Relaxed structures from a DFT study of IrH(PF3) adsorbed on Si-terminated IrSi(011) (axes b < a < c)

They can include metastable forms and reference structures, such as a clean host or a free molecule. Learned potentials proposed many of the starting structures, and made any amorphous part.

A slab (F3HIr49PSi48), relaxed in rev-vdW-DF2 with the first 48 atoms held:
102
Lattice="13.176 0 0 -5.5698 11.9409 0 0 0 25" pbc="T T F"
Si 6.923 2.416 6
Si -0.296 2.818 6
Si 2.237 5.401 6
Si 8.194 5.803 6
Si -2.449 8.386 6
Si 3.507 8.788 6
Si 6.04 11.371 6
Si -1.179 11.774 6
Ir 0.398 0.6 6.788
Ir 4.62 2.107 6.788
Ir 8.888 3.585 6.788
Ir -0.066 5.092 6.788
Ir 4.201 6.571 6.788
Ir 8.423 8.078 6.788
Ir -0.485 9.556 6.788
Ir 3.737 11.063 6.788
Ir 6.696 0.194 7.05
Ir 10.963 1.672 7.05
Ir 2.009 3.179 7.05
Ir 6.277 4.657 7.05
Ir -2.677 6.164 7.05
Ir 1.59 7.643 7.05
Ir 5.812 9.15 7.05
Ir -3.096 10.628 7.05
Si 2.703 0.961 7.837
Si 8.66 1.364 7.837
Si 11.193 3.947 7.837
Si 3.973 4.349 7.837
Si 6.506 6.932 7.837
Si -0.713 7.334 7.837
Si 1.82 9.917 7.837
Si 7.777 10.319 7.837
Si 12.434 0.724 8.916
Si 5.215 1.126 8.916
Si 7.747 3.709 8.916
Si 0.528 4.111 8.916
Si 3.061 6.694 8.916
Si 9.018 7.096 8.916
Si -1.625 9.68 8.916
Si 4.331 10.082 8.916
Ir 10.131 0.415 9.704
Ir 1.222 1.894 9.704
Ir 5.444 3.401 9.704
Ir 9.712 4.879 9.704
Ir 0.758 6.386 9.704
Ir 5.025 7.864 9.704
Ir -3.929 9.371 9.704
Ir 0.339 10.849 9.704
Ir 7.524 1.498 9.909
Ir -1.378 2.976 9.916
Ir 2.861 4.515 9.941
Ir 7.118 5.968 9.914
Ir -1.851 7.473 9.908
Ir 2.421 8.938 9.921
Ir 6.646 10.464 9.921
Ir -2.259 11.931 9.914
Si 3.52 2.272 10.737
Si 9.501 2.65 10.745
Si -1.181 5.259 10.742
Si -4.545 11.606 10.747
Si 4.853 5.641 10.761
Si 7.317 8.248 10.754
Si 0.118 8.628 10.751
Si 2.638 11.216 10.768
Si 3.893 8.113 11.797
Si 0.105 2.142 11.882
Si 6.138 2.501 11.884
Si 8.595 5.123 11.876
Si 1.413 5.477 11.858
Si -3.221 8.485 11.888
Si -0.77 11.102 11.887
Si 5.241 11.466 11.874
Ir 6.862 0.29 12.588
Ir 10.976 1.855 12.594
Ir 2.157 3.259 12.571
Ir 6.275 4.846 12.609
Ir -2.525 6.267 12.584
Ir 5.939 9.256 12.553
Ir -3.082 10.807 12.604
Ir 1.596 7.79 12.654
Ir 4.203 1.346 12.797
Ir 8.371 2.889 12.806
Ir -0.495 4.332 12.803
Ir 3.608 5.848 12.756
Ir 8.005 7.308 12.803
Ir -0.982 8.864 12.827
Ir 7.485 11.842 12.791
Ir 3.317 10.325 12.91
Si 1.856 1.062 13.415
Si 4.403 3.633 13.417
Si 10.346 4.054 13.423
Si 8.186 9.595 13.405
Si 9.103 0.667 13.451
Si -0.292 6.606 13.453
Si 0.982 10.034 13.451
Si 5.836 6.918 13.687
Ir 3.952 8.023 14.338
H 3.349 6.965 15.395
F 5.467 10.4 16.015
P 4.342 9.295 16.054
F 3.186 10.185 16.665
F 4.787 8.6 17.397

A slab (F3HIr49PSi48), relaxed in rev-vdW-DF2 with the first 48 atoms held:
102
Lattice="13.176 0 0 -5.5698 11.9409 0 0 0 25" pbc="T T F"
Si 6.923 2.416 6
Si -0.296 2.818 6
Si 2.237 5.401 6
Si 8.194 5.803 6
Si -2.449 8.386 6
Si 3.507 8.788 6
Si 6.04 11.371 6
Si -1.179 11.774 6
Ir 0.398 0.6 6.788
Ir 4.62 2.107 6.788
Ir 8.888 3.585 6.788
Ir -0.066 5.092 6.788
Ir 4.201 6.571 6.788
Ir 8.423 8.078 6.788
Ir -0.485 9.556 6.788
Ir 3.737 11.063 6.788
Ir 6.696 0.194 7.05
Ir 10.963 1.672 7.05
Ir 2.009 3.179 7.05
Ir 6.277 4.657 7.05
Ir -2.677 6.164 7.05
Ir 1.59 7.643 7.05
Ir 5.812 9.15 7.05
Ir -3.096 10.628 7.05
Si 2.703 0.961 7.837
Si 8.66 1.364 7.837
Si 11.193 3.947 7.837
Si 3.973 4.349 7.837
Si 6.506 6.932 7.837
Si -0.713 7.334 7.837
Si 1.82 9.917 7.837
Si 7.777 10.319 7.837
Si 12.434 0.724 8.916
Si 5.215 1.126 8.916
Si 7.747 3.709 8.916
Si 0.528 4.111 8.916
Si 3.061 6.694 8.916
Si 9.018 7.096 8.916
Si -1.625 9.68 8.916
Si 4.331 10.082 8.916
Ir 10.131 0.415 9.704
Ir 1.222 1.894 9.704
Ir 5.444 3.401 9.704
Ir 9.712 4.879 9.704
Ir 0.758 6.386 9.704
Ir 5.025 7.864 9.704
Ir -3.929 9.371 9.704
Ir 0.339 10.849 9.704
Ir 3.324 0.023 9.941
Ir 7.518 1.494 9.921
Ir -1.381 2.974 9.909
Ir 2.842 4.496 9.914
Ir 7.116 5.969 9.921
Ir -1.848 7.473 9.916
Ir 2.427 8.945 9.908
Ir 6.64 10.46 9.914
Si -1.173 5.253 10.745
Si 7.311 8.251 10.747
Si 0.137 8.615 10.742
Si -4.557 11.614 10.737
Si 3.503 2.305 10.76
Si 9.491 2.654 10.768
Si 4.823 5.639 10.754
Si 2.641 11.217 10.751
Si 6.149 2.481 11.797
Si 0.113 2.142 11.884
Si 8.617 5.119 11.874
Si 1.451 5.477 11.876
Si 3.923 8.131 11.888
Si -3.232 8.464 11.882
Si -0.762 11.059 11.858
Si 5.258 11.458 11.887
Ir 10.979 1.864 12.588
Ir 2.181 3.258 12.608
Ir 6.32 4.818 12.554
Ir -2.517 6.254 12.594
Ir 1.619 7.824 12.583
Ir 5.969 9.239 12.604
Ir -3.087 10.796 12.571
Ir 6.827 0.262 12.653
Ir 4.216 1.264 12.757
Ir -0.479 4.33 12.806
Ir 3.68 5.866 12.802
Ir 8.009 7.312 12.791
Ir -0.993 8.846 12.803
Ir 3.32 10.321 12.827
Ir 7.49 11.841 12.797
Ir 8.397 2.893 12.911
Si 1.872 1.048 13.417
Si -0.258 6.612 13.423
Si 5.677 6.997 13.405
Si 8.225 9.594 13.415
Si 9.119 0.654 13.451
Si 10.374 4.053 13.451
Si 0.982 9.991 13.452
Si 4.244 3.735 13.686
Ir 6.042 2.495 14.338
H 5.341 1.5 15.395
F 7.548 4.878 16.014
P 7.025 3.389 16.055
F 8.322 2.723 16.668
F 6.205 3.499 17.397

A slab (F3HIr49PSi48), relaxed in rev-vdW-DF2 with the first 48 atoms held:
102
Lattice="13.176 0 0 -5.5698 11.9409 0 0 0 25" pbc="T T F"
Si 6.923 2.416 6
Si -0.296 2.818 6
Si 2.237 5.401 6
Si 8.194 5.803 6
Si -2.449 8.386 6
Si 3.507 8.788 6
Si 6.04 11.371 6
Si -1.179 11.774 6
Ir 0.398 0.6 6.788
Ir 4.62 2.107 6.788
Ir 8.888 3.585 6.788
Ir -0.066 5.092 6.788
Ir 4.201 6.571 6.788
Ir 8.423 8.078 6.788
Ir -0.485 9.556 6.788
Ir 3.737 11.063 6.788
Ir 6.696 0.194 7.05
Ir 10.963 1.672 7.05
Ir 2.009 3.179 7.05
Ir 6.277 4.657 7.05
Ir -2.677 6.164 7.05
Ir 1.59 7.643 7.05
Ir 5.812 9.15 7.05
Ir -3.096 10.628 7.05
Si 2.703 0.961 7.837
Si 8.66 1.364 7.837
Si 11.193 3.947 7.837
Si 3.973 4.349 7.837
Si 6.506 6.932 7.837
Si -0.713 7.334 7.837
Si 1.82 9.917 7.837
Si 7.777 10.319 7.837
Si 12.434 0.724 8.916
Si 5.215 1.126 8.916
Si 7.747 3.709 8.916
Si 0.528 4.111 8.916
Si 3.061 6.694 8.916
Si 9.018 7.096 8.916
Si -1.625 9.68 8.916
Si 4.331 10.082 8.916
Ir 10.131 0.415 9.704
Ir 1.222 1.894 9.704
Ir 5.444 3.401 9.704
Ir 9.712 4.879 9.704
Ir 0.758 6.386 9.704
Ir 5.025 7.864 9.704
Ir -3.929 9.371 9.704
Ir 0.339 10.849 9.704
Ir 7.522 1.503 9.908
Ir -1.382 2.967 9.921
Ir 2.844 4.494 9.92
Ir 7.114 5.961 9.914
Ir -1.849 7.468 9.909
Ir 2.426 8.947 9.916
Ir 6.664 10.486 9.941
Ir -2.255 11.939 9.914
Si 4.829 5.636 10.747
Si 7.323 8.242 10.737
Si 0.129 8.62 10.745
Si 2.622 11.229 10.742
Si 3.514 2.277 10.754
Si 9.491 2.657 10.751
Si -1.165 5.246 10.768
Si -4.52 11.612 10.761
Si 0.091 2.143 11.798
Si 6.152 2.515 11.888
Si 8.603 5.132 11.887
Si 1.438 5.496 11.874
Si 3.909 8.113 11.882
Si -3.235 8.472 11.884
Si -0.777 11.094 11.876
Si 5.218 11.448 11.858
Ir 6.848 0.297 12.584
Ir 2.137 3.287 12.552
Ir 6.292 4.837 12.604
Ir -2.51 6.261 12.588
Ir 1.604 7.826 12.594
Ir 5.961 9.23 12.571
Ir -3.097 10.817 12.608
Ir 10.969 1.82 12.655
Ir 4.202 1.337 12.802
Ir 8.392 2.894 12.827
Ir 3.683 5.872 12.791
Ir 8.007 7.317 12.796
Ir -1.001 8.859 12.806
Ir 3.309 10.303 12.803
Ir 7.412 11.819 12.758
Ir -0.485 4.356 12.91
Si 4.383 3.625 13.404
Si 5.66 7.033 13.415
Si 8.207 9.604 13.418
Si 0.973 10.024 13.423
Si 9.081 0.636 13.453
Si 10.356 4.064 13.451
Si -0.27 6.638 13.451
Si 2.033 0.949 13.685
Ir 0.15 2.054 14.34
H -0.448 0.995 15.399
F 1.687 4.417 16.011
P 0.549 3.326 16.055
F -0.595 4.232 16.664
F 0.986 2.629 17.399

A slab (F3HIr49PSi48), relaxed in rev-vdW-DF2 with the first 48 atoms held:
102
Lattice="13.176 0 0 -5.5698 11.9409 0 0 0 25" pbc="T T F"
Si 6.923 2.416 6
Si -0.296 2.818 6
Si 2.237 5.401 6
Si 8.194 5.803 6
Si -2.449 8.386 6
Si 3.507 8.788 6
Si 6.04 11.371 6
Si -1.179 11.774 6
Ir 0.398 0.6 6.788
Ir 4.62 2.107 6.788
Ir 8.888 3.585 6.788
Ir -0.066 5.092 6.788
Ir 4.201 6.571 6.788
Ir 8.423 8.078 6.788
Ir -0.485 9.556 6.788
Ir 3.737 11.063 6.788
Ir 6.696 0.194 7.05
Ir 10.963 1.672 7.05
Ir 2.009 3.179 7.05
Ir 6.277 4.657 7.05
Ir -2.677 6.164 7.05
Ir 1.59 7.643 7.05
Ir 5.812 9.15 7.05
Ir -3.096 10.628 7.05
Si 2.703 0.961 7.837
Si 8.66 1.364 7.837
Si 11.193 3.947 7.837
Si 3.973 4.349 7.837
Si 6.506 6.932 7.837
Si -0.713 7.334 7.837
Si 1.82 9.917 7.837
Si 7.777 10.319 7.837
Si 12.434 0.724 8.916
Si 5.215 1.126 8.916
Si 7.747 3.709 8.916
Si 0.528 4.111 8.916
Si 3.061 6.694 8.916
Si 9.018 7.096 8.916
Si -1.625 9.68 8.916
Si 4.331 10.082 8.916
Ir 10.131 0.415 9.704
Ir 1.222 1.894 9.704
Ir 5.444 3.401 9.704
Ir 9.712 4.879 9.704
Ir 0.758 6.386 9.704
Ir 5.025 7.864 9.704
Ir -3.929 9.371 9.704
Ir 0.339 10.849 9.704
Ir 7.524 1.498 9.909
Ir -1.378 2.976 9.916
Ir 2.86 4.515 9.941
Ir 7.118 5.968 9.914
Ir -1.851 7.473 9.908
Ir 2.421 8.937 9.921
Ir 6.646 10.464 9.921
Ir -2.259 11.931 9.914
Si 3.52 2.272 10.737
Si 9.501 2.65 10.744
Si -1.181 5.258 10.742
Si -4.545 11.606 10.747
Si 4.853 5.641 10.76
Si 7.317 8.247 10.754
Si 0.118 8.628 10.751
Si 2.638 11.216 10.767
Si 3.893 8.112 11.797
Si 0.104 2.141 11.881
Si 6.137 2.5 11.884
Si 8.594 5.122 11.876
Si 1.413 5.476 11.858
Si -3.222 8.484 11.888
Si -0.771 11.101 11.887
Si 5.24 11.465 11.874
Ir 6.861 0.288 12.587
Ir 10.975 1.854 12.594
Ir 2.157 3.258 12.571
Ir 6.274 4.845 12.608
Ir -2.526 6.266 12.583
Ir 5.939 9.255 12.553
Ir -3.082 10.806 12.604
Ir 1.595 7.789 12.653
Ir 4.203 1.345 12.796
Ir 8.37 2.888 12.806
Ir -0.496 4.331 12.803
Ir 3.607 5.847 12.756
Ir 8.005 7.306 12.802
Ir -0.982 8.863 12.827
Ir 7.485 11.841 12.79
Ir 3.316 10.324 12.909
Si 1.856 1.061 13.415
Si 4.402 3.632 13.417
Si 10.345 4.053 13.423
Si 8.185 9.594 13.404
Si 9.102 0.665 13.451
Si -0.292 6.605 13.453
Si 0.981 10.033 13.451
Si 5.835 6.917 13.687
Ir 3.951 8.022 14.337
H 3.348 6.964 15.394
F 5.462 10.401 16.015
P 4.339 9.294 16.054
F 3.182 10.181 16.665
F 4.787 8.598 17.396

A slab (F3HIr49PSi48), relaxed in rev-vdW-DF2 with the first 48 atoms held:
102
Lattice="13.176 0 0 -5.5698 11.9409 0 0 0 25" pbc="T T F"
Si 6.923 2.416 6
Si -0.296 2.818 6
Si 2.237 5.401 6
Si 8.194 5.803 6
Si -2.449 8.386 6
Si 3.507 8.788 6
Si 6.04 11.371 6
Si -1.179 11.774 6
Ir 0.398 0.6 6.788
Ir 4.62 2.107 6.788
Ir 8.888 3.585 6.788
Ir -0.066 5.092 6.788
Ir 4.201 6.571 6.788
Ir 8.423 8.078 6.788
Ir -0.485 9.556 6.788
Ir 3.737 11.063 6.788
Ir 6.696 0.194 7.05
Ir 10.963 1.672 7.05
Ir 2.009 3.179 7.05
Ir 6.277 4.657 7.05
Ir -2.677 6.164 7.05
Ir 1.59 7.643 7.05
Ir 5.812 9.15 7.05
Ir -3.096 10.628 7.05
Si 2.703 0.961 7.837
Si 8.66 1.364 7.837
Si 11.193 3.947 7.837
Si 3.973 4.349 7.837
Si 6.506 6.932 7.837
Si -0.713 7.334 7.837
Si 1.82 9.917 7.837
Si 7.777 10.319 7.837
Si 12.434 0.724 8.916
Si 5.215 1.126 8.916
Si 7.747 3.709 8.916
Si 0.528 4.111 8.916
Si 3.061 6.694 8.916
Si 9.018 7.096 8.916
Si -1.625 9.68 8.916
Si 4.331 10.082 8.916
Ir 10.131 0.415 9.704
Ir 1.222 1.894 9.704
Ir 5.444 3.401 9.704
Ir 9.712 4.879 9.704
Ir 0.758 6.386 9.704
Ir 5.025 7.864 9.704
Ir -3.929 9.371 9.704
Ir 0.339 10.849 9.704
Ir 3.32 0 9.889
Ir 7.519 1.499 9.913
Ir -1.374 2.977 9.905
Ir 2.834 4.48 9.918
Ir 7.112 5.963 9.914
Ir -1.851 7.466 9.913
Ir 2.427 8.947 9.911
Ir 6.634 10.455 9.916
Si 9.499 2.653 10.724
Si -1.169 5.25 10.742
Si 4.816 5.633 10.74
Si 0.132 8.619 10.732
Si 2.619 11.227 10.746
Si -4.553 11.619 10.672
Si 3.501 2.269 10.758
Si 7.316 8.236 10.758
Si 0.126 2.118 11.886
Si 6.119 2.474 11.883
Si 8.586 5.113 11.883
Si 1.449 5.462 11.882
Si 3.902 8.099 11.887
Si -3.267 8.419 11.889
Si -0.776 11.087 11.852
Si 5.225 11.412 11.87
Ir -3.09 10.735 12.399
Ir 10.978 1.821 12.532
Ir 6.832 0.273 12.605
Ir 2.15 3.255 12.629
Ir 6.278 4.808 12.584
Ir -2.526 6.228 12.585
Ir 1.599 7.802 12.578
Ir 5.962 9.21 12.587
Ir 7.482 11.786 12.711
Ir 4.168 1.312 12.81
Ir 8.372 2.861 12.787
Ir -0.492 4.308 12.804
Ir 3.684 5.849 12.799
Ir 7.994 7.295 12.822
Ir -1.003 8.833 12.783
Ir 3.299 10.288 12.806
Si 9.096 0.632 13.41
Si 4.398 3.601 13.427
Si 10.348 4.009 13.406
Si -0.278 6.597 13.413
Si 5.653 7.008 13.425
Si 0.96 9.996 13.413
Si 1.812 1.073 13.528
Si 8.179 9.575 13.552
Ir -3.886 11.118 14.93
H -2.705 10.514 15.841
F 12.276 0.166 16.572
P -4.994 11.566 16.725
F 1.094 0.714 17.746
F 7.88 10.419 17.765
